Relaxed structures: Zn0.5Cd0.5Se/Hg0.25Zn0.5Cd0.25Se on InP(001)

Each layer is strained to the substrate's lattice, and an alloy is one quasirandom cell.

Bulk Hg0.25Zn0.5Cd0.25Se, strained in its (001) plane (4 Cd, 4 Hg, 16 Se and 8 Zn atoms), relaxed in r2SCAN+rVV10:
32
Lattice="8.3226 0 0 0 8.3226 0 0 0 11.7741" pbc="T T T"
Cd 4.216 4.213 0.815
Zn 8.281 4.197 0.824
Cd 4.217 8.264 0.795
Hg 8.268 8.254 0.79
Se 1.972 4.309 2.21
Se 2.096 8.197 2.348
Se 6.364 4.164 2.356
Se 6.227 -0.001 2.495
Hg 2.032 2.135 3.747
Zn 6.279 2.121 3.753
Zn 2.041 6.209 3.753
Zn 6.279 6.205 3.755
Se 4.16 6.118 5.028
Se 8.321 6.242 5.15
Se 4.288 2.192 5.165
Se 8.186 2.081 5.286
Zn 4.197 4.2 6.547
Zn 8.29 4.201 6.551
Cd 4.208 8.274 6.557
Zn 8.292 8.283 6.559
Se 2.082 4.183 7.809
Se 6.244 4.304 7.937
Se 1.97 8.31 7.945
Se 6.37 8.198 8.074
Hg 2.029 2.138 9.491
Hg 6.285 2.137 9.47
Cd 2.034 6.197 9.514
Zn 6.277 6.205 9.493
Se 4.278 6.235 10.894
Se 8.193 6.086 11.025
Se 4.16 2.08 11.061
Se 8.316 2.201 11.191

A superlattice of the two layers (18 Cd, 6 Hg, 48 Se and 24 Zn atoms), relaxed in r2SCAN:
96
Lattice="8.3226 0 0 0 8.3226 0 0 0 35.2535" pbc="T T T"
Zn 0.016 0.001 0.78
Cd 0.008 4.182 0.817
Cd 4.154 4.175 0.834
Cd 4.152 8.313 0.782
Se 6.362 0.078 2.235
Se 1.968 8.314 2.292
Se 6.246 4.08 2.407
Se 2.077 4.174 2.449
Zn 2.046 2.039 3.695
Zn 6.284 2.028 3.721
Zn 2.045 6.288 3.733
Cd 6.291 6.298 3.818
Se 4.156 1.953 4.995
Se 0.013 2.072 5.12
Se 4.029 6.35 5.158
Se 0.148 6.238 5.282
Zn 0.04 0.043 6.533
Zn 4.12 0.044 6.528
Zn 0.037 4.106 6.544
Cd 4.11 4.098 6.538
Se 6.242 0.007 7.791
Se 2.08 0.126 7.924
Se 6.354 4.163 7.933
Se 1.955 4.047 8.07
Zn 2.048 2.035 9.458
Cd 6.295 2.033 9.479
Cd 2.042 6.3 9.457
Cd 6.295 6.302 9.471
Se 4.046 2.05 10.857
Se 0.135 1.933 10.994
Se 4.164 6.266 11.007
Se 0.01 6.376 11.141
Cd 0.057 4.108 12.481
Cd 4.091 4.106 12.489
Zn 0.045 0.044 12.568
Cd 4.094 0.052 12.584
Se 6.354 0.159 13.966
Se 6.238 4.021 13.992
Se 1.948 0.007 14.137
Se 2.073 4.156 14.17
Cd 6.276 6.255 15.364
Zn 2.046 2.081 15.497
Zn 6.277 2.093 15.479
Zn 2.041 6.243 15.494
Se 4.171 2.056 16.769
Se 4.084 6.265 16.817
Se 8.313 2.197 16.888
Se 0.064 6.122 16.935
Cd 4.175 0.011 18.423
Hg 8.302 0.012 18.392
Cd 4.175 4.147 18.378
Zn 8.31 4.15 18.394
Se 1.968 4.248 19.829
Se 6.356 4.149 19.896
Se 2.087 8.226 19.995
Se 6.232 0.002 20.059
Zn 6.28 2.121 21.319
Zn 2.039 6.19 21.319
Zn 6.277 6.192 21.312
Hg 2.026 2.133 21.434
Se 4.164 6.113 22.597
Se 8.314 6.232 22.721
Se 4.314 2.178 22.771
Se 8.154 2.065 22.899
Zn 4.201 4.199 24.12
Zn 8.285 4.199 24.126
Cd 4.209 8.252 24.153
Zn 8.287 8.256 24.163
Se 2.082 4.185 25.384
Se 6.243 4.309 25.517
Se 1.97 8.311 25.545
Se 6.366 8.191 25.68
Hg 6.274 2.152 27.05
Hg 2.022 2.157 27.087
Cd 2.036 6.19 27.104
Zn 6.272 6.194 27.086
Se 4.28 6.21 28.487
Se 8.19 6.06 28.607
Se 4.16 2.102 28.658
Se 8.304 2.219 28.784
Hg 8.253 8.246 30.102
Cd 4.241 8.262 30.128
Cd 4.238 4.214 30.22
Zn 8.27 4.2 30.22
Se 1.972 4.346 31.595
Se 2.095 8.171 31.637
Se 6.239 0 31.833
Se 6.372 4.182 31.788
Hg 2.041 2.107 32.999
Zn 6.29 2.094 33.141
Zn 2.04 6.26 33.133
Zn 6.28 6.253 33.165
Se 4.149 6.219 34.427
Se 4.255 2.11 34.48
Se 8.248 1.993 34.609
Se 0.012 6.348 34.556
